Relaxed crystal structures

Y2TlPb3 (Cmmm), relaxed in r2SCAN:
{"group": "Cmmm", "cell": {"a": 4.543, "b": 15.825, "c": 4.66}, "sites": [["Y", "4i", 0, 0.351, 0], ["Tl", "2c", 0.5, 0, 0.5], ["Pb", "2a", 0, 0, 0], ["Pb", "4j", 0, 0.1768, 0.5]]}

Y2TlPb3 (Amm2), relaxed in r2SCAN:
{"group": "Amm2", "cell": {"a": 4.49, "b": 4.524, "c": 16.661}, "sites": [["Y", "2a", 0, 0, 0.1], ["Y", "2b", 0.5, 0, 0.9121], ["Pb", "2a", 0, 0, 0.4354], ["Pb", "2b", 0.5, 0, 0.5737], ["Tl", "2a", 0, 0, 0.7527], ["Pb", "2b", 0.5, 0, 0.258]]}

Y3PtAg2 (P-3m1), relaxed in r2SCAN:
{"group": "P-3m1", "cell": {"a": 5.036, "c": 6.212}, "sites": [["Y", "1a", 0, 0, 0], ["Y", "2d", "1/3", "2/3", 0.3506], ["Pt", "1b", 0, 0, 0.5], ["Ag", "2d", "1/3", "2/3", 0.8571]]}

Y3Mg2Os (Cmmm), relaxed in r2SCAN:
{"group": "Cmmm", "cell": {"a": 4.994, "b": 14.884, "c": 8.03}, "sites": [["Y", "4k", 0, 0, 0.283], ["Y", "8n", 0, 0.3254, 0.293], ["Mg", "2b", 0.5, 0, 0], ["Mg", "2c", 0.5, 0, 0.5], ["Mg", "4i", 0, 0.1663, 0], ["Os", "4j", 0, 0.1602, 0.5]]}

Y3Mg2Os (P4/mmm), relaxed in r2SCAN:
{"group": "P4/mmm", "cell": {"a": 3.466, "c": 12.662}, "sites": [["Os", "1a", 0, 0, 0], ["Y", "2h", 0.5, 0.5, 0.1285], ["Mg", "2g", 0, 0, 0.3218], ["Y", "1d", 0.5, 0.5, 0.5]]}

YMg (Pm-3m), no spin, relaxed in r2SCAN:
{"group": "Pm-3m", "cell": {"a": 3.815}, "sites": [["Y", "1a", 0, 0, 0], ["Mg", "1b", 0.5, 0.5, 0.5]]}

Y3Mg2Ru (Cmmm), relaxed in r2SCAN:
{"group": "Cmmm", "cell": {"a": 5.02, "b": 14.927, "c": 7.964}, "sites": [["Y", "4k", 0, 0, 0.2807], ["Y", "8n", 0, 0.3252, 0.2909], ["Mg", "2b", 0.5, 0, 0], ["Mg", "2c", 0.5, 0, 0.5], ["Mg", "4i", 0, 0.1663, 0], ["Ru", "4j", 0, 0.161, 0.5]]}

Y2InSn3 (Cmmm), relaxed in r2SCAN:
{"group": "Cmmm", "cell": {"a": 4.358, "b": 15.506, "c": 4.595}, "sites": [["Y", "4i", 0, 0.3515, 0], ["In", "2c", 0.5, 0, 0.5], ["Sn", "2a", 0, 0, 0], ["Sn", "4j", 0, 0.1801, 0.5]]}

Y2InSn3 (Amm2), relaxed in r2SCAN:
{"group": "Amm2", "cell": {"a": 4.329, "b": 4.447, "c": 16.288}, "sites": [["Y", "2a", 0, 0, 0.1], ["Y", "2b", 0.5, 0, 0.9086], ["Sn", "2a", 0, 0, 0.4373], ["Sn", "2b", 0.5, 0, 0.5682], ["In", "2a", 0, 0, 0.7513], ["Sn", "2b", 0.5, 0, 0.2561]]}

Y3PtAg2 (P4/mmm), relaxed in r2SCAN:
{"group": "P4/mmm", "cell": {"a": 3.57, "c": 10.781}, "sites": [["Pt", "1a", 0, 0, 0], ["Y", "2h", 0.5, 0.5, 0.1544], ["Ag", "2g", 0, 0, 0.3309], ["Y", "1d", 0.5, 0.5, 0.5]]}
